Relaxed surfaces of SiLiPd2 (Fm-3m)

Miller indices refer to the conventional cell with roughly a = 5.9 Å. A slab's termination, or an adsorbate's site, needn't be the most stable one. Unless it was free, the lattice is the bulk crystal's, which may come from another functional.

A (110) slab (4 Li, 8 Pd and 4 Si atoms), relaxed in RPBE:
16
Lattice="4.2431 0 0 0 6.0007 0 0 0 20.6447" pbc="T T F"
Li 0 3 6.703
Si 0 0 7.215
Pd 2.122 1.401 7.282
Pd 2.122 4.6 7.282
Si 2.122 3 9.193
Li 2.122 0 9.326
Pd 0 1.513 9.277
Pd 0 4.488 9.277
Li 0 3 11.319
Pd 2.122 1.487 11.368
Pd 2.122 4.513 11.368
Si 0 0 11.452
Pd 0 1.599 13.363
Si 2.122 3 13.43
Pd 0 4.401 13.363
Li 2.122 0 13.942

A (110) slab with H added as an adsorbate (1 H, 8 Li, 16 Pd and 8 Si atoms), relaxed in RPBE with the first 16 atoms held:
33
Lattice="4.2431 6.0007 0 -4.2431 6.0007 0 0 0 20.6447" pbc="T T F"
Li 0 3 5.453
Li 0 9.001 5.453
Si 0 0 5.965
Pd -2.122 4.6 6.032
Pd 2.122 4.6 6.032
Si 0 6.001 5.965
Pd -2.122 7.402 6.032
Pd 2.122 7.402 6.032
Si -2.122 3 7.943
Si 2.122 3 7.943
Pd 0 1.513 8.027
Pd 0 4.488 8.027
Pd 0 7.514 8.027
Pd 0 10.489 8.027
Li -2.122 6.001 8.076
Li 2.122 6.001 8.076
Li 0 2.976 10.073
Pd -2.126 4.519 10.108
Pd 2.126 4.519 10.108
Pd -2.126 7.482 10.108
Pd 2.126 7.482 10.108
Li 0 9.025 10.073
Si 0 0 10.166
Si 0 6.001 10.217
Si -2.122 3 12.146
Si 2.122 3 12.146
Pd 0 4.354 12.09
Pd 0 7.648 12.09
Pd 0 1.524 12.189
Pd 0 10.477 12.189
Li -2.102 6.001 12.761
Li 2.102 6.001 12.761
H 0 0 13.193

A (110) slab with H added as an adsorbate (1 H, 8 Li, 16 Pd and 8 Si atoms), relaxed in RPBE with the first 16 atoms held:
33
Lattice="4.2431 6.0007 0 -4.2431 6.0007 0 0 0 20.6447" pbc="T T F"
Li 0 3 5.453
Li 0 9.001 5.453
Si 0 0 5.965
Pd -2.122 4.6 6.032
Pd 2.122 4.6 6.032
Si 0 6.001 5.965
Pd -2.122 7.402 6.032
Pd 2.122 7.402 6.032
Si -2.122 3 7.943
Si 2.122 3 7.943
Pd 0 1.513 8.027
Pd 0 4.488 8.027
Pd 0 7.514 8.027
Pd 0 10.489 8.027
Li -2.122 6.001 8.076
Li 2.122 6.001 8.076
Li 0.001 3.001 10.063
Pd -2.123 4.487 10.088
Pd 2.155 4.526 10.14
Pd -2.143 7.488 10.107
Pd 2.109 7.492 10.115
Li -0.002 8.997 10.072
Si -4.23 5.99 10.187
Si -0.016 5.988 10.168
Pd -0.029 1.584 12.115
Si 2.075 2.976 12.129
Pd 0.001 4.405 12.09
Pd -0.027 7.558 12.089
Si -2.119 3.03 12.165
Pd -0.07 10.399 12.16
Li -2.162 5.965 12.647
Li 2.092 6.011 12.723
H 1.231 10.081 13.304

A (110) slab with CO added as an adsorbate (1 C, 8 Li, 1 O, 16 Pd and 8 Si atoms), relaxed in RPBE with the first 16 atoms held:
34
Lattice="4.2431 6.0007 0 -4.2431 6.0007 0 0 0 20.6447" pbc="T T F"
Li 0 3 5.453
Li 0 9.001 5.453
Si 0 0 5.965
Pd -2.122 4.6 6.032
Pd 2.122 4.6 6.032
Si 0 6.001 5.965
Pd -2.122 7.402 6.032
Pd 2.122 7.402 6.032
Si -2.122 3 7.943
Si 2.122 3 7.943
Pd 0 1.513 8.027
Pd 0 4.488 8.027
Pd 0 7.514 8.027
Pd 0 10.489 8.027
Li -2.122 6.001 8.076
Li 2.122 6.001 8.076
Li -0.029 2.963 10.061
Pd -2.159 4.521 10.123
Pd 2.107 4.52 10.122
Si 4.216 6.001 10.091
Pd -2.159 7.48 10.123
Pd 2.107 7.481 10.122
Li -0.029 9.038 10.061
Si -0.026 6.001 10.285
Si 2.084 3 12.148
Pd -0.036 4.249 12.085
Pd -0.036 7.752 12.085
Si 2.084 9.001 12.148
Pd -0.038 1.415 12.228
Pd -0.038 10.587 12.228
Li -1.986 6.001 12.644
Li 1.907 6.001 12.641
C 4.189 6.001 13.764
O 4.169 6.001 14.942
